Relaxed crystal structures

GdInO3 (P63/mmc), relaxed in r2SCAN:
{"group": "P6_3/mmc", "cell": {"a": 3.684, "c": 12.348}, "sites": [["In", "2c", "1/3", "2/3", 0.25], ["Gd", "2a", 0, 0, 0], ["O", "2b", 0, 0, 0.25], ["O", "4f", "1/3", "2/3", 0.08]]}

FeInO3 (P63/mmc), relaxed in HSEsol:
{"group": "P6_3/mmc", "cell": {"a": 3.306, "c": 12.101}, "sites": [["Fe", "2c", "1/3", "2/3", 0.25], ["In", "2a", 0, 0, 0], ["O", "2b", 0, 0, 0.25], ["O", "4f", "1/3", "2/3", 0.0858]]}
